Relaxed crystal structures

SrPbS2 (I41/amd), relaxed in r2SCAN:
{"group": "I4_1/amd", "origin": 1, "cell": {"a": 6.005, "c": 12.048}, "sites": [["Sr", "4a", 0, 0, 0], ["Pb", "4b", 0, 0, 0.5], ["S", "8e", 0, 0, 0.2493]]}

SrPb2S3 (P-3m1), relaxed in r2SCAN:
{"group": "P-3m1", "cell": {"a": 4.246, "c": 10.408}, "sites": [["Sr", "1a", 0, 0, 0], ["Pb", "2d", "1/3", "2/3", 0.6653], ["S", "2d", "1/3", "2/3", 0.1658], ["S", "1b", 0, 0, 0.5]]}

Sr3PbS4 (I4/mmm), relaxed in r2SCAN:
{"group": "I4/mmm", "cell": {"a": 6.023, "c": 12.066}, "sites": [["Pb", "2a", 0, 0, 0], ["Sr", "2b", 0, 0, 0.5], ["Sr", "4d", 0, 0.5, 0.25], ["S", "4c", 0, 0.5, 0], ["S", "4e", 0, 0, 0.251]]}

Sr3PbS4 (I4/mmm), relaxed in r2SCAN:
{"group": "I4/mmm", "cell": {"a": 6.025, "c": 24.117}, "sites": [["Pb", "4e", 0, 0, 0.1251], ["Sr", "4e", 0, 0, 0.3753], ["Sr", "4c", 0, 0.5, 0], ["Sr", "4d", 0, 0.5, 0.25], ["S", "2a", 0, 0, 0], ["S", "2b", 0, 0, 0.5], ["S", "4e", 0, 0, 0.2505], ["S", "8g", 0, 0.5, 0.125]]}

Sr3PbS4 (P4/mmm), relaxed in r2SCAN:
{"group": "P4/mmm", "cell": {"a": 4.26, "c": 12.065}, "sites": [["Pb", "1a", 0, 0, 0], ["Sr", "2h", 0.5, 0.5, 0.2478], ["Sr", "1b", 0, 0, 0.5], ["S", "1c", 0.5, 0.5, 0], ["S", "2g", 0, 0, 0.2499], ["S", "1d", 0.5, 0.5, 0.5]]}
